Relaxed structures: P-3m1 HfS2(0001) on P-3m1 La2O2S(0001)

4 cells of HfS2(0001) on 3 of La2O2S(0001), with [2-1-10] along [1-100]; the film is strained by −3.5% and −3.5% in the plane and +3.5% along its normal. The learned potential PET-MAD placed the film on the substrate, for up to three pairs of terminations. DFT then relaxed up to 6 Å on each side of the interface, with the rest of the substrate held and the rest of the film rigid, and the same atoms of each slab alone.

The interface (16 Hf, 18 La, 18 O and 41 S atoms), relaxed in r2SCAN+rVV10:
93
Lattice="0 7.0017 0 -6.0636 -3.5008 0 0 0 56" pbc="T T F"
O -2.026 -1.17 6.647
O -4.048 2.33 6.647
O -0.005 2.33 6.647
La -4.048 -2.337 7.216
La -2.027 1.164 7.216
La -0.006 4.665 7.216
S -4.047 0 9.183
S -0.005 0.001 9.183
S -2.026 3.501 9.183
La -2.028 -1.17 11.14
La -4.049 2.331 11.14
La -0.007 2.331 11.14
O -4.042 -2.334 11.772
O -2.021 1.167 11.772
O 0 4.668 11.772
O -2.021 -1.167 13.553
O -4.042 2.334 13.553
O 0 2.334 13.553
La -4.042 -2.334 14.187
La -2.021 1.167 14.187
La 0 4.668 14.187
S -4.042 0 16.128
S 0 0 16.128
S -2.021 3.501 16.128
La -2.021 -1.167 18.07
La -4.042 2.334 18.07
La 0 2.334 18.07
O -4.042 -2.334 18.704
O -2.021 1.167 18.704
O 0 4.668 18.704
O -2.021 -1.167 20.484
O -4.042 2.334 20.484
O 0 2.334 20.484
La -4.042 -2.334 21.121
La -2.021 1.167 21.121
La 0 4.668 21.121
S -4.043 0.001 23.056
S 0.001 0 23.053
S -2.021 3.5 23.056
La -6.061 -1.171 25
La -2.019 -1.165 24.999
La -4.045 2.337 25
O -4.056 -2.337 25.524
O -6.061 1.181 25.524
O -2.01 1.156 25.524
S -5.987 -3.456 28.301
S -2.952 -1.701 28.319
S -5.984 0.041 28.323
S -2.959 1.796 28.322
Hf -3.965 0.046 29.819
Hf -0.935 1.793 29.817
Hf -3.966 3.549 29.818
Hf -0.929 5.296 29.819
S -4.974 -1.709 31.31
S -1.94 0.048 31.311
S -4.979 1.799 31.31
S -1.944 3.548 31.305
S -5.983 -3.448 34.281
S -2.951 -1.697 34.281
S -5.983 0.053 34.281
S -2.951 1.804 34.281
Hf -3.962 0.054 35.779
Hf -0.93 1.804 35.779
Hf -3.962 3.555 35.779
Hf -0.93 5.305 35.779
S -4.975 -1.696 37.276
S -1.943 0.055 37.276
S -4.975 1.805 37.276
S -1.943 3.555 37.276
S -5.983 -3.448 40.372
S -2.951 -1.697 40.372
S -5.983 0.053 40.372
S -2.951 1.804 40.372
Hf -3.962 0.054 41.87
Hf -0.93 1.804 41.87
Hf -3.962 3.555 41.87
Hf -0.93 5.305 41.87
S -4.975 -1.696 43.368
S -1.943 0.055 43.368
S -4.975 1.805 43.368
S -1.943 3.555 43.368
S -5.986 -3.439 46.405
S -2.954 -1.688 46.405
S -5.986 0.062 46.405
S -2.954 1.813 46.405
Hf -3.965 0.058 47.898
Hf -0.933 1.809 47.898
Hf -3.965 3.559 47.898
Hf -0.933 5.31 47.898
S -4.978 -1.689 49.396
S -1.946 0.062 49.396
S -4.978 1.812 49.396
S -1.946 3.562 49.396

The strained slab of P-3m1 HfS2(0001) alone (16 Hf and 32 S atoms), relaxed in r2SCAN+rVV10:
48
Lattice="0 7.0017 0 -6.0636 -3.5008 0 0 0 34.56" pbc="T T F"
S -5.984 -3.447 6.722
S -2.952 -1.697 6.722
S -5.984 0.054 6.722
S -2.952 1.804 6.722
Hf -3.96 0.052 8.221
Hf -0.928 1.802 8.221
Hf -3.96 3.552 8.221
Hf -0.928 5.303 8.221
S -4.974 -1.696 9.715
S -1.942 0.055 9.715
S -4.974 1.805 9.715
S -1.942 3.555 9.715
S -5.985 -3.444 12.723
S -2.953 -1.693 12.723
S -5.985 0.057 12.723
S -2.953 1.807 12.723
Hf -3.963 0.058 14.221
Hf -0.932 1.808 14.221
Hf -3.963 3.559 14.221
Hf -0.932 5.309 14.221
S -4.977 -1.692 15.718
S -1.945 0.058 15.718
S -4.977 1.809 15.718
S -1.945 3.559 15.718
S -5.985 -3.444 18.814
S -2.953 -1.693 18.814
S -5.985 0.057 18.814
S -2.953 1.807 18.814
Hf -3.963 0.058 20.312
Hf -0.932 1.808 20.312
Hf -3.963 3.559 20.312
Hf -0.932 5.309 20.312
S -4.977 -1.692 21.809
S -1.945 0.058 21.809
S -4.977 1.809 21.809
S -1.945 3.559 21.809
S -5.987 -3.435 24.847
S -2.956 -1.684 24.847
S -5.987 0.066 24.847
S -2.956 1.816 24.847
Hf -3.966 0.062 26.34
Hf -0.934 1.813 26.34
Hf -3.966 3.563 26.34
Hf -0.934 5.313 26.34
S -4.979 -1.685 27.838
S -1.948 0.065 27.838
S -4.979 1.816 27.838
S -1.948 3.566 27.838
